Relaxed structures from a DFT study of one Mo atom on free-standing monolayer GaSe with one Se vacancy in the upper face

They can include metastable forms and reference structures, such as a clean host or a free molecule. Learned potentials proposed many of the starting structures, and made any amorphous part.

A slab (Ga32MoSe31, net moment 2 μB), relaxed in r2SCAN+rVV10:
64
Lattice="15.0029 0 0 -7.5014 12.9929 0 0 0 19" pbc="T T F"
Se -0.002 0.022 6.901
Se 3.681 12.951 6.95
Se 1.896 3.27 7.023
Se 13.104 3.27 7.023
Se -3.685 12.951 6.951
Se -0.002 12.977 7.043
Se 5.634 3.273 7.078
Se 9.366 3.273 7.078
Se -0.002 6.468 7.082
Se 3.772 6.513 7.119
Se 7.499 6.536 7.101
Se 11.228 6.514 7.119
Se -1.87 9.712 7.06
Se 1.867 9.711 7.059
Se 5.654 9.791 7.144
Se 9.345 9.79 7.144
Ga 1.912 1.044 8.044
Ga 13.087 1.044 8.043
Ga 5.624 1.078 8.179
Ga 9.375 1.078 8.178
Ga -0.002 4.289 8.206
Ga 3.745 4.33 8.233
Ga 11.255 4.33 8.233
Ga 7.5 4.368 8.245
Ga -1.869 7.565 8.245
Ga 1.865 7.565 8.245
Ga -3.724 10.832 8.219
Ga -0.002 10.807 8.211
Ga 3.72 10.833 8.219
Ga 5.64 7.622 8.283
Ga 9.359 7.622 8.283
Ga 7.5 10.965 8.324
Ga 1.943 0.815 10.461
Ga 13.056 0.815 10.459
Ga 5.649 1.083 10.609
Ga 9.35 1.083 10.609
Ga -0.002 4.253 10.639
Ga -0.001 10.798 10.646
Ga 3.774 4.319 10.674
Ga 11.225 4.319 10.674
Ga 7.5 4.388 10.678
Ga -1.865 7.545 10.675
Ga 1.862 7.545 10.675
Ga 5.655 7.677 10.712
Ga 9.345 7.676 10.712
Ga -3.719 10.812 10.657
Ga 3.716 10.813 10.657
Ga 7.5 11.423 10.766
Se 1.84 3.087 11.781
Se 13.158 3.087 11.78
Se 5.642 3.236 11.812
Se 9.358 3.237 11.812
Se -0.002 6.414 11.82
Se 3.759 6.498 11.828
Se 11.24 6.498 11.828
Se -1.861 9.712 11.825
Se 1.858 9.711 11.825
Se -5.678 9.902 11.788
Se 5.675 9.903 11.788
Se -3.685 12.988 11.79
Se -0.001 12.983 11.778
Se 3.682 12.988 11.791
Se 7.5 6.542 11.872
Mo -0.004 0.938 12.099

A slab (Ga32MoSe31), relaxed in r2SCAN+rVV10:
64
Lattice="15.0029 0 0 -7.5014 12.9929 0 0 0 19" pbc="T T F"
Se -1.86 3.316 7.009
Se -5.539 9.695 6.955
Se 5.573 9.678 6.991
Se -7.489 12.981 6.989
Se -3.732 6.498 7.114
Se 0.023 6.503 7.116
Se 7.501 6.464 7.145
Se 1.886 9.74 7.147
Se -1.852 9.754 7.119
Se 3.751 12.966 7.067
Se 3.704 0.019 7.236
Se 7.5 0.006 7.199
Se 1.862 3.177 7.233
Se 5.61 3.22 7.167
Se 9.376 3.23 7.151
Se 3.746 6.446 7.183
Ga 7.523 10.751 7.995
Ga 13.153 1.123 8.106
Ga 11.281 4.326 8.247
Ga 9.39 7.598 8.233
Ga 9.432 1.054 8.276
Ga -0.008 4.339 8.284
Ga 7.486 4.297 8.311
Ga -1.851 7.587 8.27
Ga 1.878 7.572 8.304
Ga 5.626 7.584 8.264
Ga -3.755 10.804 8.269
Ga 0.008 10.814 8.309
Ga 3.79 10.812 8.259
Ga 5.604 1.072 8.359
Ga 3.733 4.279 8.354
Ga 1.771 1.009 8.486
Ga 7.608 10.824 10.393
Ga 13.363 1.246 10.517
Ga 9.472 1.105 10.719
Ga 7.476 4.289 10.743
Ga 0.007 4.36 10.724
Ga 11.268 4.359 10.678
Ga -1.848 7.604 10.704
Ga 1.886 7.58 10.733
Ga 5.671 7.582 10.71
Ga 9.381 7.601 10.67
Ga -3.759 10.832 10.706
Ga 0.012 10.829 10.735
Ga 3.785 10.788 10.705
Ga 5.574 1.071 10.789
Ga 3.709 4.26 10.782
Ga 1.341 0.803 10.957
Se -3.747 6.525 11.833
Se 9.325 9.771 11.824
Se 7.582 0.009 11.877
Se 1.793 3.171 11.877
Se -1.89 3.277 11.857
Se 9.416 3.251 11.876
Se 0.006 6.517 11.894
Se 3.779 6.504 11.871
Se 7.529 6.49 11.857
Se -1.88 9.759 11.88
Se 1.898 9.752 11.879
Se 5.679 9.838 11.92
Se 4.047 12.907 11.917
Se -3.862 12.967 11.864
Se 5.617 3.232 11.955
Mo 6.699 12.437 12.045

A slab (Ga32MoSe31), relaxed in r2SCAN+rVV10:
64
Lattice="15.0029 0 0 -7.5014 12.9929 0 0 0 19" pbc="T T F"
Se 14.983 0.016 6.986
Se 1.854 3.347 6.958
Se 5.536 9.721 7.006
Se -3.692 12.979 6.994
Se 5.633 3.261 7.145
Se -0.042 6.511 7.116
Se 3.719 6.511 7.112
Se -5.622 9.753 7.06
Se -1.899 9.755 7.145
Se 1.837 9.759 7.117
Se 7.524 0.02 7.182
Se 11.297 0.022 7.231
Se 9.388 3.247 7.167
Se 13.113 3.195 7.236
Se 7.495 6.501 7.152
Se 11.227 6.489 7.199
Ga 1.904 1.138 7.999
Ga 7.435 10.825 8.095
Ga 3.707 4.333 8.233
Ga 5.593 7.605 8.248
Ga 5.598 1.078 8.264
Ga 0 4.339 8.268
Ga 7.515 4.332 8.312
Ga -1.889 7.592 8.308
Ga 1.835 7.593 8.269
Ga 9.352 7.639 8.275
Ga -0.017 10.832 8.302
Ga 3.726 10.815 8.284
Ga -3.78 10.865 8.257
Ga 9.408 1.092 8.353
Ga 11.252 4.314 8.359
Ga 13.221 1.025 8.484
Ga 1.8 1.18 10.398
Ga 7.23 10.943 10.505
Ga 5.578 1.117 10.71
Ga -0.022 4.323 10.706
Ga 3.712 4.327 10.67
Ga 7.528 4.328 10.743
Ga -1.903 7.588 10.734
Ga 1.819 7.588 10.704
Ga 5.573 7.579 10.679
Ga 9.287 7.65 10.719
Ga -0.027 10.836 10.731
Ga 3.704 10.818 10.723
Ga -3.758 10.871 10.704
Ga 9.437 1.081 10.781
Ga 11.269 4.29 10.789
Ga 13.612 0.758 10.955
Se 1.858 3.194 11.823
Se 3.703 6.486 11.836
Se 7.458 0.019 11.871
Se -1.817 3.163 11.863
Se 5.596 3.273 11.858
Se -0.032 6.485 11.881
Se 7.458 6.528 11.875
Se 11.183 6.56 11.875
Se 1.834 9.738 11.891
Se 5.592 9.72 11.854
Se -1.913 9.76 11.877
Se -5.721 10.036 11.919
Se -3.882 12.989 11.916
Se 3.835 12.959 11.878
Se 9.375 3.248 11.954
Mo -6.645 12.569 12.042

A slab (Ga32MoSe31, net moment 2 μB), relaxed in r2SCAN+rVV10:
64
Lattice="15.0029 0 0 -7.5014 12.9929 0 0 0 19" pbc="T T F"
Se -1.89 3.319 6.946
Se -5.573 9.699 6.946
Se 7.466 12.973 6.899
Se 11.205 0.001 7.02
Se 11.248 6.496 7.038
Se 5.602 9.706 7.02
Se 7.458 0.002 7.114
Se 1.833 3.191 7.14
Se 5.575 3.22 7.097
Se 9.334 3.235 7.073
Se 0.008 6.51 7.055
Se 3.73 6.46 7.114
Se 7.467 6.468 7.073
Se -1.861 9.747 7.055
Se 1.883 9.75 7.076
Se -3.823 12.987 7.14
Ga 13.125 1.128 8.04
Ga 7.538 10.804 8.042
Ga 9.362 1.071 8.229
Ga -0.036 4.345 8.215
Ga 7.452 4.304 8.24
Ga 11.239 4.325 8.174
Ga -1.876 7.58 8.206
Ga 1.866 7.586 8.24
Ga 5.608 7.574 8.229
Ga 9.364 7.573 8.174
Ga -3.758 10.791 8.215
Ga 0 10.818 8.24
Ga 3.769 10.839 8.202
Ga 1.739 1.005 8.32
Ga 5.564 1.066 8.278
Ga 3.704 4.288 8.278
Ga 13.307 1.267 10.457
Ga 7.749 10.894 10.458
Ga 11.221 4.343 10.605
Ga 9.371 7.548 10.605
Ga -1.867 7.585 10.641
Ga 3.802 10.859 10.634
Ga 5.51 1.052 10.707
Ga 9.357 1.101 10.67
Ga 3.665 4.248 10.707
Ga 7.436 4.295 10.672
Ga -0.021 4.359 10.652
Ga 1.883 7.599 10.67
Ga 5.632 7.556 10.67
Ga -3.738 10.797 10.652
Ga 0.02 10.826 10.67
Ga 1.345 0.778 10.763
Se 7.477 -0.001 11.823
Se 11.392 0.044 11.773
Se 1.748 3.118 11.783
Se 9.36 3.261 11.808
Se 13.082 3.301 11.786
Se 0.004 6.519 11.82
Se 3.737 6.478 11.823
Se 7.503 6.478 11.808
Se 11.244 6.492 11.773
Se -1.856 9.739 11.82
Se 9.399 9.68 11.786
Se 1.93 9.778 11.816
Se 5.733 9.846 11.774
Se -3.929 12.95 11.783
Se 5.57 3.217 11.866
Mo 6.679 12.521 12.1

A slab (Ga32MoSe31, net moment 2 μB), relaxed in r2SCAN+rVV10:
64
Lattice="15.0029 0 0 -7.5014 12.9929 0 0 0 19" pbc="T T F"
Mo 7.5 10.771 6.321
Se -0.003 0.08 7.722
Se 1.896 3.264 7.834
Se 13.104 3.267 7.83
Se -3.71 12.974 7.816
Se 3.704 12.974 7.812
Se 5.635 3.263 7.875
Se 9.364 3.263 7.874
Se -0.001 6.482 7.862
Se 3.77 6.509 7.907
Se 7.5 6.525 7.898
Se 11.23 6.51 7.905
Se -1.871 9.724 7.864
Se 1.869 9.724 7.863
Se -0.003 12.981 7.87
Se -5.644 9.785 8.041
Se 5.642 9.785 8.041
Ga 1.921 1.083 8.984
Ga 5.631 1.089 9.017
Ga 9.367 1.089 9.015
Ga 13.074 1.086 8.978
Ga -0.002 4.308 9.005
Ga 3.746 4.325 9.039
Ga 7.499 4.343 9.048
Ga 11.253 4.326 9.037
Ga -1.865 7.565 9.045
Ga 1.862 7.566 9.046
Ga -0.001 10.809 9.03
Ga 5.634 7.545 9.117
Ga 9.366 7.545 9.117
Ga -3.66 10.875 9.081
Ga 3.657 10.876 9.08
Ga 7.5 11.017 9.262
Ga 1.781 0.769 11.441
Ga 13.217 0.776 11.436
Ga 5.625 1.083 11.449
Ga 9.375 1.083 11.448
Ga -0.001 4.218 11.431
Ga 3.723 4.268 11.473
Ga 11.277 4.269 11.471
Ga 7.5 4.372 11.483
Ga -1.86 7.53 11.477
Ga 1.859 7.531 11.477
Ga 5.653 7.676 11.546
Ga 9.349 7.674 11.546
Ga -3.728 10.813 11.518
Ga 0 10.789 11.466
Ga 3.728 10.816 11.516
Ga 7.506 11.699 11.61
Se 1.833 3.046 12.538
Se 13.166 3.049 12.538
Se 5.633 3.244 12.618
Se 9.367 3.245 12.616
Se 0 6.39 12.609
Se 3.747 6.473 12.619
Se 11.254 6.473 12.618
Se -1.855 9.693 12.638
Se 1.856 9.694 12.638
Se -5.704 9.909 12.577
Se 5.706 9.914 12.575
Se -3.709 12.982 12.641
Se -0.001 12.975 12.591
Se 3.707 12.984 12.639
Se 7.5 6.528 12.679

A slab (Ga32MoSe31, net moment 2 μB), relaxed in r2SCAN+rVV10:
64
Lattice="15.0029 0 0 -7.5014 12.9929 0 0 0 19" pbc="T T F"
Mo 5.632 11.914 6.291
Se 0.052 0.031 7.782
Se 1.896 3.323 7.796
Se -3.677 12.975 7.796
Se 13.136 3.223 7.932
Se 5.654 3.266 7.894
Se 9.396 3.254 7.915
Se -0.012 6.498 7.9
Se 3.754 6.525 7.903
Se 7.515 6.512 7.914
Se -1.881 9.736 7.9
Se 1.87 9.743 7.921
Se 9.358 9.766 7.931
Se 0.025 12.984 7.904
Se 11.238 6.49 7.961
Se 5.624 9.79 8.014
Se 3.788 12.971 8.015
Ga 5.633 1.085 9.032
Ga 2.019 1.167 8.982
Ga 3.755 4.339 9.031
Ga 9.331 1.119 9.102
Ga 0.027 4.329 9.053
Ga 7.52 4.343 9.072
Ga 11.275 4.314 9.109
Ga 5.633 7.523 9.1
Ga -1.873 7.582 9.083
Ga 1.856 7.571 9.077
Ga 9.372 7.61 9.108
Ga -0.019 10.817 9.078
Ga -3.741 10.854 9.053
Ga 13.244 1.081 9.15
Ga 3.685 10.791 9.192
Ga 7.557 10.93 9.15
Ga 1.689 0.977 11.44
Ga 5.597 1.088 11.467
Ga 9.406 1.066 11.537
Ga 11.314 4.24 11.542
Ga 0.009 4.261 11.487
Ga 3.739 4.306 11.466
Ga 7.531 4.349 11.505
Ga 1.831 7.547 11.513
Ga -1.895 7.569 11.511
Ga 5.624 7.615 11.536
Ga 9.328 7.681 11.541
Ga -0.051 10.808 11.513
Ga -3.808 10.872 11.487
Ga 13.459 0.652 11.571
Ga 3.676 10.786 11.624
Ga 7.293 11.332 11.571
Se 3.698 0.042 12.607
Se 13.226 3.023 12.6
Se 1.884 3.185 12.607
Se 5.637 3.256 12.618
Se 3.733 6.48 12.635
Se 11.231 6.486 12.642
Se 9.229 9.945 12.599
Se -0.024 12.988 12.636
Se 9.389 3.236 12.68
Se -0.036 6.437 12.651
Se 7.495 6.515 12.679
Se -1.947 9.746 12.651
Se 1.782 9.692 12.709
Se 5.613 9.775 12.683
Se 3.77 12.968 12.684

A slab (Ga32MoSe31), relaxed in r2SCAN+rVV10:
64
Lattice="15.0029 0 0 -7.5014 12.9929 0 0 0 19" pbc="T T F"
Se -0.002 0 6.878
Se -1.899 3.306 7.274
Se 1.896 3.307 7.274
Se -5.589 9.697 7.274
Se 5.585 9.697 7.274
Se -3.691 12.984 7.274
Se 3.688 12.983 7.273
Se 7.5 0.007 7.361
Se 5.629 3.251 7.352
Se 9.37 3.251 7.353
Se -0.002 6.488 7.357
Se 3.754 6.494 7.361
Se 7.5 6.492 7.352
Se 11.245 6.494 7.361
Se -1.884 9.749 7.358
Se 1.881 9.749 7.358
Ga 1.864 1.078 8.252
Ga 13.135 1.077 8.251
Ga 7.499 10.839 8.251
Ga 5.623 1.087 8.508
Ga 9.377 1.086 8.508
Ga -0.002 4.3 8.498
Ga 3.752 4.328 8.509
Ga 7.499 4.332 8.513
Ga 11.249 4.328 8.508
Ga -1.875 7.581 8.506
Ga 1.871 7.581 8.506
Ga 5.628 7.579 8.508
Ga 9.371 7.579 8.508
Ga -3.78 10.843 8.497
Ga -0.002 10.826 8.506
Ga 3.776 10.844 8.497
Mo -0.002 0 9.62
Ga 5.607 1.091 10.941
Ga 9.393 1.09 10.941
Ga -0.002 4.287 10.938
Ga 3.747 4.312 10.942
Ga 7.499 4.332 10.942
Ga 11.254 4.312 10.941
Ga -1.875 7.581 10.932
Ga 1.871 7.581 10.932
Ga 5.64 7.591 10.941
Ga 9.359 7.591 10.941
Ga -0.002 10.825 10.932
Ga -3.792 10.85 10.938
Ga 3.788 10.851 10.938
Ga 1.712 0.99 11.094
Ga 13.288 0.99 11.094
Ga 7.5 11.015 11.093
Se 3.736 0.009 12.121
Se 7.5 0.005 12.078
Se 11.264 0.009 12.122
Se 1.875 3.233 12.121
Se 5.626 3.25 12.103
Se 9.373 3.25 12.102
Se 13.125 3.233 12.122
Se -0.002 6.479 12.075
Se 3.753 6.494 12.078
Se 7.5 6.495 12.103
Se 11.246 6.494 12.078
Se -1.892 9.754 12.075
Se 1.889 9.754 12.075
Se 5.639 9.752 12.12
Se 9.361 9.752 12.121

A slab (Ga32MoSe31), relaxed in r2SCAN+rVV10:
64
Lattice="15.0029 0 0 -7.5014 12.9929 0 0 0 19" pbc="T T F"
Se -0.002 0 6.878
Se -1.899 3.306 7.274
Se 1.896 3.307 7.274
Se -5.589 9.697 7.273
Se 5.585 9.697 7.274
Se -3.691 12.984 7.274
Se 3.688 12.983 7.273
Se 7.5 0.007 7.36
Se 5.629 3.251 7.352
Se 9.37 3.251 7.353
Se -0.002 6.488 7.357
Se 3.754 6.494 7.361
Se 7.5 6.492 7.351
Se 11.245 6.494 7.361
Se -1.884 9.749 7.357
Se 1.881 9.749 7.357
Ga 1.864 1.078 8.251
Ga 13.135 1.077 8.251
Ga 7.5 10.839 8.251
Ga 5.623 1.087 8.508
Ga 9.377 1.086 8.508
Ga -0.002 4.3 8.498
Ga 3.752 4.328 8.508
Ga 7.499 4.332 8.513
Ga 11.249 4.328 8.508
Ga -1.875 7.581 8.506
Ga 1.871 7.581 8.506
Ga 5.628 7.579 8.508
Ga 9.371 7.579 8.508
Ga -3.779 10.843 8.497
Ga -0.001 10.825 8.506
Ga 3.776 10.844 8.497
Mo 15.001 0 9.62
Ga 5.607 1.091 10.941
Ga 9.393 1.09 10.941
Ga -0.002 4.287 10.938
Ga 3.747 4.312 10.941
Ga 7.499 4.332 10.941
Ga 11.253 4.312 10.941
Ga -1.875 7.581 10.932
Ga 1.871 7.581 10.932
Ga 5.64 7.591 10.941
Ga 9.359 7.591 10.941
Ga -0.002 10.825 10.931
Ga -3.792 10.85 10.938
Ga 3.787 10.851 10.938
Ga 1.712 0.99 11.093
Ga 13.288 0.99 11.094
Ga 7.499 11.015 11.093
Se 3.736 0.009 12.121
Se 7.5 0.005 12.078
Se 11.264 0.009 12.122
Se 1.874 3.233 12.121
Se 5.626 3.25 12.103
Se 9.373 3.25 12.101
Se 13.125 3.233 12.121
Se -0.002 6.48 12.075
Se 3.753 6.494 12.078
Se 7.5 6.495 12.103
Se 11.246 6.494 12.078
Se -1.893 9.754 12.074
Se 1.889 9.754 12.075
Se 5.638 9.752 12.12
Se 9.361 9.752 12.121

A slab (Ga32MoSe31, net moment 2 μB), relaxed in r2SCAN+rVV10:
64
Lattice="15.0029 0 0 -7.5014 12.9929 0 0 0 19" pbc="T T F"
Se 7.501 12.922 5.88
Se 1.953 3.207 6.616
Se 13.047 3.204 6.617
Se -0.002 6.507 6.669
Se -3.636 12.895 6.686
Se 3.633 12.897 6.688
Se 5.672 3.253 6.769
Se 9.328 3.253 6.771
Se 3.836 6.564 6.841
Se 11.165 6.562 6.843
Se -1.887 9.687 6.789
Se 1.886 9.687 6.788
Se -0.002 12.936 6.808
Se 7.501 6.597 6.891
Ga 1.701 0.852 7.344
Ga 13.301 0.851 7.346
Se 5.869 10.053 7.335
Se 9.127 10.054 7.34
Ga -0.002 4.268 7.611
Ga 5.618 1.066 7.904
Ga 9.38 1.067 7.906
Ga 3.775 4.318 7.875
Ga 11.227 4.317 7.877
Ga -1.873 7.529 7.92
Ga 1.869 7.528 7.919
Ga -0.001 10.747 7.945
Ga 7.5 4.377 7.969
Ga -3.715 10.806 8.015
Ga 3.711 10.808 8.016
Ga 5.679 7.719 8.102
Ga 9.321 7.72 8.103
Mo 7.5 12.196 8.514
Ga 1.594 0.389 9.99
Ga 13.406 0.388 9.992
Ga -0.003 4.15 9.992
Ga 5.584 0.989 10.33
Ga 9.416 0.989 10.331
Ga 3.751 4.196 10.305
Ga 11.249 4.195 10.307
Ga 7.5 4.25 10.405
Ga -1.892 7.461 10.364
Ga 1.887 7.462 10.363
Ga 7.498 10.609 10.414
Ga -3.703 10.685 10.437
Ga -0.003 10.691 10.386
Ga 3.694 10.685 10.437
Ga 5.62 7.44 10.512
Ga 9.379 7.441 10.514
Se 1.774 2.868 11.088
Se 13.225 2.868 11.091
Se -0.002 6.221 11.404
Se -3.894 12.928 11.411
Se 3.891 12.926 11.412
Se 5.597 3.135 11.522
Se 9.402 3.135 11.523
Se -0.002 12.898 11.482
Se 3.684 6.306 11.569
Se 11.315 6.306 11.571
Se -1.834 9.586 11.607
Se 1.826 9.585 11.608
Se 7.5 6.351 11.674
Se 5.588 9.622 11.652
Se 9.408 9.622 11.654
Ga 0.002 3.777 13.121

A slab (Ga32MoSe31), relaxed in r2SCAN+rVV10:
64
Lattice="15.0029 0 0 -7.5014 12.9929 0 0 0 19" pbc="T T F"
Se -1.921 3.392 6.982
Se 1.917 3.392 6.982
Se -3.708 12.939 7.052
Se 3.704 12.938 7.052
Se -0.002 12.954 7.148
Se 5.623 3.223 7.182
Se 9.376 3.223 7.182
Se -0.002 6.514 7.175
Se 3.78 6.517 7.171
Se 7.5 6.481 7.23
Se 11.219 6.517 7.171
Se -1.89 9.732 7.199
Se 1.886 9.732 7.199
Se 5.618 9.692 7.238
Se 9.381 9.693 7.239
Se -0.002 0.341 7.57
Ga -0.002 4.304 8.242
Ga 5.622 1.027 8.297
Ga 9.377 1.027 8.297
Ga 2.212 1.358 8.303
Ga 12.788 1.358 8.303
Ga 7.5 4.291 8.342
Ga 3.743 4.355 8.302
Ga 11.256 4.355 8.302
Ga -1.892 7.563 8.336
Ga 1.888 7.562 8.336
Ga -0.002 10.803 8.335
Mo 7.499 10.941 8.252
Ga 5.632 7.535 8.412
Ga 9.367 7.535 8.412
Ga -3.76 10.853 8.353
Ga 3.757 10.852 8.354
Ga 7.5 12.746 10.218
Ga 7.499 10.115 10.564
Ga 2.017 1.04 10.704
Ga 5.616 1.013 10.739
Ga 9.384 1.013 10.739
Ga 12.982 1.04 10.704
Ga -0.002 4.222 10.695
Ga 3.707 4.26 10.744
Ga 11.292 4.26 10.744
Ga 7.5 4.274 10.765
Ga -1.881 7.524 10.762
Ga 1.878 7.524 10.762
Ga 5.584 7.487 10.847
Ga 9.416 7.486 10.846
Ga -3.772 10.798 10.794
Ga -0.002 10.785 10.764
Ga 3.768 10.798 10.795
Se 1.85 3.169 11.917
Se 5.606 3.187 11.882
Se 9.394 3.187 11.882
Se 13.15 3.169 11.917
Se -0.002 6.404 11.864
Se -1.878 9.692 11.916
Se 1.874 9.692 11.916
Se -0.002 12.952 11.907
Se 3.708 6.404 11.962
Se 7.5 6.418 11.967
Se 11.291 6.404 11.962
Se 5.597 9.665 12.018
Se 9.402 9.665 12.018
Se -3.717 12.944 11.981
Se 3.713 12.944 11.98

A slab (Ga32MoSe31, net moment 4 μB), relaxed in r2SCAN+rVV10:
64
Lattice="15.0029 0 0 -7.5014 12.9929 0 0 0 19" pbc="T T F"
Se 3.951 0.015 6.893
Se 1.907 3.314 7.019
Se 3.738 6.477 7.137
Se 1.873 9.702 7.146
Se 9.41 3.245 7.204
Se 13.128 3.189 7.188
Se 5.672 3.272 7.191
Se 0 6.461 7.207
Se 7.508 6.535 7.171
Se 11.252 6.481 7.15
Se -1.814 9.713 7.171
Se 0.106 12.976 7.179
Se 3.834 12.96 7.203
Se -5.658 9.848 7.454
Se 5.625 9.75 7.621
Se -7.344 12.927 7.704
Ga 2.211 1.194 8.189
Ga -3.628 10.922 8.202
Ga 5.689 1.063 8.267
Ga 0.02 4.255 8.299
Ga 3.735 4.316 8.296
Ga 7.543 4.372 8.337
Ga -1.892 7.538 8.331
Ga 1.887 7.553 8.341
Ga 9.406 7.589 8.349
Ga 0.046 10.809 8.329
Ga 9.467 1.073 8.351
Ga 11.285 4.334 8.35
Ga 5.578 7.43 8.396
Ga 3.6 10.851 8.419
Ga 13.1 1.112 8.525
Mo -6.107 11.454 9.553
Ga 6.736 10.354 9.704
Ga 2.223 0.899 10.605
Ga 5.686 1.069 10.714
Ga -0.019 4.198 10.733
Ga 3.676 4.222 10.737
Ga 9.395 1.078 10.784
Ga 7.519 4.375 10.769
Ga 11.241 4.358 10.793
Ga 5.533 7.368 10.821
Ga -1.903 7.513 10.754
Ga 1.861 7.519 10.781
Ga 9.37 7.599 10.768
Ga 0.021 10.793 10.761
Ga 3.557 10.836 10.849
Ga -3.619 10.933 10.76
Ga 12.938 1.098 10.981
Ga 7.406 12.76 11.029
Se -5.662 9.908 11.646
Se 5.548 9.675 11.715
Se 1.826 3.013 11.849
Se 5.632 3.241 11.856
Se 9.366 3.253 11.93
Se -0.019 6.394 11.875
Se -1.864 9.701 11.877
Se 0.024 12.969 11.895
Se 13.085 3.291 12.013
Se 3.653 6.351 11.994
Se 7.506 6.513 11.992
Se 11.225 6.522 11.972
Se 1.789 9.653 12.017
Se 3.96 0.011 12.062
Se 3.618 12.955 12.107

A slab (Ga32MoSe31, net moment 2 μB), relaxed in r2SCAN+rVV10:
64
Lattice="15.0029 0 0 -7.5014 12.9929 0 0 0 19" pbc="T T F"
Se 13.051 3.348 6.775
Se 1.871 3.41 6.848
Se 3.625 12.942 6.766
Se 9.346 3.237 6.949
Se -0.034 6.509 6.933
Se 3.746 6.468 6.908
Se 1.854 9.701 6.89
Se -3.811 12.918 6.862
Se 5.607 3.181 7.037
Se 7.522 6.502 7.02
Se 11.166 6.556 6.984
Se -0.083 12.971 6.997
Se -1.842 9.704 7.089
Se 5.731 9.753 7.095
Se 7.325 12.902 7.08
Se 9.229 9.856 7.358
Ga 1.709 1.253 7.711
Ga 12.884 1.184 7.928
Ga -0.097 4.336 8.029
Ga 3.806 10.776 7.974
Ga 9.362 1.041 8.058
Ga 7.499 4.325 8.137
Ga 3.776 4.374 8.129
Ga 11.22 4.353 8.07
Ga 1.888 7.561 8.077
Ga 5.595 7.621 8.077
Ga -3.67 10.74 8.148
Ga 0.098 10.815 8.143
Ga 5.508 0.994 8.184
Ga -1.911 7.483 8.157
Ga 9.338 7.595 8.276
Mo -5.727 12.077 8.897
Ga 14.934 0.043 10.176
Ga 12.849 1.188 10.367
Ga 7.815 10.498 10.375
Ga 3.755 10.82 10.403
Ga 2.469 0.829 10.529
Ga 9.4 1.03 10.49
Ga -0.006 4.217 10.46
Ga 11.265 4.3 10.515
Ga 1.902 7.529 10.516
Ga 5.628 7.453 10.503
Ga 3.766 4.295 10.556
Ga 7.516 4.282 10.56
Ga -1.879 7.488 10.571
Ga 0.056 10.775 10.556
Ga 5.62 0.976 10.664
Ga 9.402 7.453 10.703
Ga -3.98 10.977 10.79
Se 1.885 3.03 11.545
Se 5.754 9.767 11.465
Se -1.917 9.722 11.569
Se 5.636 3.2 11.708
Se 9.407 3.186 11.671
Se 13.128 3.202 11.678
Se 0.042 6.386 11.656
Se 3.737 6.445 11.74
Se 1.943 9.685 11.69
Se 0.069 12.944 11.703
Se 3.749 12.939 11.677
Se 7.467 6.405 11.781
Se 11.303 6.389 11.792
Se 9.386 9.553 12.002
Se -3.506 12.947 12.234

A slab (Ga32MoSe31, net moment 2 μB), relaxed in r2SCAN+rVV10:
64
Lattice="15.0029 0 0 -7.5014 12.9929 0 0 0 19" pbc="T T F"
Se 5.684 9.526 6.551
Se 11.088 0.128 6.821
Se 1.814 3.225 7.048
Se -3.76 12.921 7.043
Se 5.577 3.231 7.082
Se 3.725 6.432 7.076
Se -3.706 6.452 7.118
Se 0.023 6.49 7.105
Se 7.523 6.456 7.103
Se -5.522 9.662 7.085
Se -1.781 9.715 7.103
Se 7.471 0.023 7.154
Se 9.332 3.234 7.207
Se 13.093 3.215 7.251
Se 2.122 9.859 7.33
Se 7.329 12.849 7.302
Ga 5.599 7.635 8.093
Ga 7.395 10.452 8.07
Ga 4.307 11.043 8.05
Ga 1.84 1.033 8.164
Ga 5.553 1.074 8.247
Ga 3.689 4.28 8.243
Ga 9.417 7.516 8.25
Ga 1.917 7.601 8.244
Ga 9.38 1.034 8.322
Ga 12.843 1.03 8.277
Ga 0.014 4.331 8.301
Ga 7.426 4.32 8.281
Ga 11.205 4.334 8.335
Ga -1.833 7.562 8.28
Ga -3.671 10.79 8.261
Ga 0.082 10.844 8.276
Mo 6.161 12.032 9.689
Ga 1.581 0.792 10.554
Ga 5.615 7.787 10.559
Ga 5.487 1.1 10.674
Ga -0.009 4.29 10.727
Ga 3.648 4.264 10.682
Ga 7.369 4.392 10.697
Ga 9.403 7.531 10.681
Ga -1.817 7.554 10.718
Ga 1.925 7.606 10.653
Ga -3.577 10.792 10.704
Ga 0.065 10.88 10.684
Ga 9.307 1.131 10.812
Ga 11.182 4.333 10.754
Ga 8.044 11.055 10.869
Ga 3.943 11.374 10.854
Ga 12.896 0.911 11.134
Se 2.097 9.888 11.639
Se 5.842 10.001 11.736
Se 7.36 0.039 11.846
Se 1.763 3.025 11.799
Se 3.797 6.523 11.756
Se 7.422 6.607 11.775
Se -3.892 12.954 11.798
Se 13.079 3.234 11.89
Se 5.526 3.251 11.868
Se 9.241 3.348 11.875
Se -3.725 6.498 11.893
Se 0.066 6.492 11.872
Se -5.394 9.659 11.943
Se -1.731 9.72 11.888
Se 10.879 0.22 12.449
